Relaxed surfaces of Ge3Ga16Zn5As24 (P2)

Miller indices refer to the conventional cell with roughly a = 8.0 Å, b = 5.7 Å, c = 24.0 Å, beta = 89.8°. A slab's termination, or an adsorbate's site, needn't be the most stable one. Unless it was free, the lattice is the bulk crystal's, which may come from another functional.

A (001) slab (24 As, 16 Ga, 3 Ge and 5 Zn atoms), relaxed in r2SCAN with the first 24 atoms held:
48
Lattice="5.66 0 0 0 7.9942 0 0 0 35.9804" pbc="T T F"
Ge 0.009 0 12.997
As 4.233 2.003 13.018
Ga 0.011 3.997 12.997
As 4.233 5.992 12.976
As 1.433 0.03 14.997
Zn 2.841 2.002 15.008
As 1.444 3.984 14.99
Ga 2.835 6.008 15.004
Ga 0.023 0.015 17.008
As 4.236 2.012 16.99
Ge 0.002 4.016 16.989
As 4.231 6.017 17.026
As 1.443 0.007 18.978
Ga 2.807 2.025 19.002
As 1.41 4.047 18.994
Zn 2.834 6.021 19.024
Ga 0.02 0.023 20.985
As 4.228 2.024 21.002
Ga 5.627 4.032 20.997
As 4.243 6.032 20.992
As 1.404 0.03 23.003
Ga 2.818 2.019 23.012
As 1.406 4.032 22.99
Ga 2.846 6.041 22.998
As 1.178 4.005 6.846
As 1.338 7.974 6.795
Zn 2.445 2.027 7.384
Ga 2.449 5.971 7.466
Ga 0.081 7.991 8.87
As 4.248 1.971 8.963
Ge 0.029 3.969 8.974
As 4.285 5.992 9.04
Ga 2.846 1.977 10.988
As 1.446 4.004 11.013
Zn 2.833 6.003 10.992
As 1.412 7.972 10.981
Zn 0.006 0.029 24.998
As 4.235 2.011 25.002
Ga 5.621 4.032 24.978
As 4.23 6.047 25.011
As 1.476 0.032 26.946
As 1.449 4.028 26.956
Ga 2.89 2.028 27.081
Ga 2.887 6.03 27.09
Ga 5.337 0.032 28.533
Ga 5.302 4.028 28.557
As 4.136 2.025 29.215
As 4.139 6.033 29.219

A (001) slab (24 As, 16 Ga, 3 Ge and 5 Zn atoms), relaxed in r2SCAN with the first 24 atoms held:
48
Lattice="5.66 0 0 0 7.9942 0 0 0 35.9612" pbc="T T F"
Zn 2.834 1.974 12.95
As 1.41 3.947 12.98
Ga 2.807 5.969 12.972
As 1.443 7.987 12.996
As 4.231 1.977 14.948
Ge 0.002 3.978 14.985
As 4.236 5.982 14.984
Ga 0.023 7.979 14.966
Ga 2.835 1.986 16.97
As 1.444 4.01 16.984
Zn 2.841 5.992 16.965
As 1.433 7.965 16.977
Ge 0.009 0 18.977
As 4.233 2.003 18.997
Ga 0.011 3.997 18.977
As 4.233 5.992 18.956
As 1.433 0.03 20.976
Zn 2.841 2.002 20.988
As 1.444 3.984 20.969
Ga 2.835 6.008 20.983
Ga 0.023 0.015 22.987
As 4.236 2.012 22.969
Ge 0.002 4.016 22.969
As 4.231 6.017 23.006
As 4.089 5.922 6.71
As 4.221 1.948 6.832
Ga 5.285 3.995 7.443
Zn 5.318 7.855 7.384
Ga 2.891 5.978 8.837
Ga 2.906 1.958 8.88
As 1.465 3.971 9.039
As 1.45 7.969 8.989
As 4.237 1.96 10.981
Ga 5.625 3.964 10.991
As 4.215 5.976 10.953
Ga 0.026 7.971 10.985
As 1.429 0.005 24.972
Ga 2.805 2.023 24.964
As 1.392 4.042 24.988
Zn 2.834 6.016 24.997
As 4.284 6.026 26.95
Ga 0.047 0.025 27.037
As 4.248 2.018 26.961
Ga 0.005 4.02 27.066
Ga 2.436 2.014 28.549
Ga 2.478 6.029 28.518
As 1.254 0.017 29.195
As 1.271 4.029 29.18

A (101) slab (48 As, 32 Ga, 6 Ge and 10 Zn atoms), relaxed in r2SCAN with the first 44 atoms held:
96
Lattice="5.66 0 0 0 25.2763 0 0 0 29.1629" pbc="T T F"
Ga 0.011 1.253 11.421
Ga 2.807 7.574 11.41
Zn 0.008 13.892 11.421
Ga 2.807 20.209 11.431
As 1.444 24.634 12.033
As 4.236 5.667 12.053
As 1.404 11.999 12.051
As 4.228 18.309 12.057
Zn 2.841 3.789 12.684
Ga 0.02 10.085 12.689
Ga 2.818 16.4 12.683
Ge 0.002 22.745 12.691
As 4.233 1.898 13.308
As 1.443 8.184 13.334
As 4.239 14.517 13.298
As 1.41 20.851 13.348
Ga 0.023 6.31 13.944
Ga 2.846 12.615 13.935
Ga 5.627 18.944 13.963
Ga 2.835 25.255 13.96
As 1.433 4.396 14.561
As 4.243 10.714 14.573
As 1.406 17.052 14.588
As 4.231 23.337 14.602
Ge 0.009 2.507 15.216
Zn 2.834 8.849 15.2
Ga 5.625 15.145 15.216
Zn 2.834 21.441 15.232
As 4.231 6.953 15.83
As 1.406 13.238 15.845
As 1.433 0.617 15.871
As 4.243 19.576 15.859
Ga 2.835 5.035 16.473
Ga 5.627 11.346 16.47
Ga 2.846 17.674 16.497
Ga 0.023 23.98 16.488
As 4.233 3.115 17.124
As 1.41 9.438 17.084
As 4.239 15.772 17.135
As 1.443 22.106 17.098
Zn 2.841 1.225 17.748
Ge 0.002 7.545 17.742
Ga 2.818 13.89 17.749
Ga 0.02 20.205 17.743
As 1.427 1.931 6.908
As 0.816 15.161 7.079
As 1.496 10.911 7.923
As 1.554 23.391 7.889
As 4.562 4.282 7.994
Ge 0.431 0.214 8.096
Ga 0.168 12.991 8.073
Zn 3.139 18.445 8.096
As 4.629 16.605 8.207
Zn 2.911 5.874 8.312
Ga 2.884 2.588 8.785
Ga 2.652 15.186 8.856
Ga 0.207 9.277 9.107
Ga 0.39 21.764 9.171
As 1.459 19.554 9.414
As 4.2 0.609 9.548
As 1.273 7.037 9.486
As 4.031 13.298 9.579
Ge 5.591 4.994 10.121
Ga 2.683 11.367 10.098
Zn 2.766 23.967 10.059
Ga 0.023 17.621 10.215
As 1.472 3.166 10.774
As 4.158 9.513 10.751
As 1.428 15.798 10.846
As 4.241 22.118 10.754
As 4.274 11.983 18.326
As 1.284 18.203 18.296
As 4.269 24.572 18.31
As 1.443 5.688 18.429
Ga 2.883 10.109 18.986
Ga 5.532 3.894 19.091
Zn 5.478 16.429 19.118
Ga 2.814 22.766 19.101
As 1.237 1.923 19.528
As 1.25 14.521 19.608
As 4.461 8.278 19.746
As 4.273 20.693 19.782
Ga 2.896 18.696 20.031
Zn 3.108 6.251 20.137
Ge 0.014 25.192 20.222
Ga 5.639 12.501 20.312
Ga 3.101 2.269 20.977
Ga 0.325 19.099 21.044
As 4.281 4.369 21.131
Ga 1.236 8.366 21.066
As 1.873 11.025 21.084
Ga 3.122 14.72 21.107
As 4.178 16.997 21.174
As 1.894 23.792 21.186
As 3.753 0.085 21.886
As 3.747 12.537 22.032

A (10-1) slab (48 As, 32 Ga, 6 Ge and 10 Zn atoms), relaxed in r2SCAN with the first 44 atoms held:
96
Lattice="5.66 0 0 0 25.3197 0 0 0 29.1122" pbc="T T F"
Ga 2.807 3.792 11.398
Ga 5.625 10.114 11.406
Ga 2.807 16.437 11.413
Ge 0.009 22.774 11.406
As 4.228 5.687 12.036
As 1.406 12.017 12.046
As 4.236 18.348 12.042
As 1.433 24.679 12.014
Ga 0.023 1.261 12.668
Ga 2.818 7.591 12.68
Ga 5.627 13.906 12.681
Zn 2.841 20.23 12.663
As 1.443 3.126 13.304
As 4.239 9.466 13.317
As 1.41 15.801 13.333
As 4.233 22.117 13.298
Ga 0.02 5.034 13.928
Ga 2.846 11.37 13.948
Ge 0.002 17.711 13.942
Ga 2.835 24.044 13.927
As 1.444 19.616 14.548
As 4.231 0.644 14.563
As 1.404 6.949 14.564
As 4.243 13.275 14.578
Zn 2.834 2.539 15.196
Zn 0.008 8.841 15.195
Zn 2.834 15.143 15.194
Ga 0.011 21.501 15.195
As 4.243 4.408 15.812
As 1.404 10.734 15.826
As 4.231 17.039 15.826
As 1.444 23.386 15.842
Ga 2.846 6.312 16.442
Ge 0.002 25.291 16.448
Ga 0.02 12.648 16.462
Ga 2.835 18.958 16.462
As 1.41 1.882 17.057
As 4.239 8.217 17.072
As 1.443 14.556 17.086
As 4.233 20.886 17.092
Ga 5.627 3.776 17.709
Ga 2.818 10.092 17.709
Ga 0.023 16.422 17.721
Zn 2.841 22.773 17.726
As 3.804 15.146 7.039
As 0.711 21.32 7.09
As 1.444 0.361 7.89
As 4.526 7.022 7.915
Zn 3.302 17.419 7.856
Ga 0.22 23.532 8.025
Zn 0.285 12.034 8.068
As 4.456 19.773 8.128
As 1.85 13.825 8.208
Zn 2.903 5.404 8.289
Ga 5.592 15.328 8.839
Ga 2.639 21.33 8.812
Ge 0.053 2.094 8.881
Ga 3.247 8.647 9.137
As 4.292 10.865 9.398
As 1.283 4.197 9.454
As 1.44 17.245 9.462
As 4.026 23.328 9.535
Zn 2.696 25.315 10.042
Ga 5.585 6.253 10.06
Ga 2.849 12.756 10.198
Ga 5.624 19.059 10.17
As 4.173 1.815 10.739
As 1.421 8.183 10.695
As 4.309 14.583 10.814
As 1.413 20.857 10.864
As 4.243 24.659 18.26
As 1.506 5.61 18.373
As 4.186 12.039 18.378
As 1.418 18.349 18.425
Ga 2.833 1.179 18.904
Ga 5.571 7.413 18.986
Ga 2.804 13.987 19.042
Ge 5.596 20.229 19.024
As 1.211 22.224 19.534
As 1.273 9.493 19.606
As 4.292 3.012 19.658
As 4.244 15.888 19.707
Ga 0.305 11.756 19.956
Zn 3.157 18.077 20.081
Ga 5.469 24.139 20.28
Ga 2.872 4.942 20.395
Ga 2.985 8.18 20.702
As 1.691 0.298 20.904
Ge 0.669 15.664 20.985
Ga 3.065 21.911 21.005
As 4.412 19.854 21.14
Ga 0.565 2.621 21.203
As 4.669 6.573 21.199
As 1.56 13.379 21.152
As 3.579 24.116 21.978
As 1.243 4.637 22.191
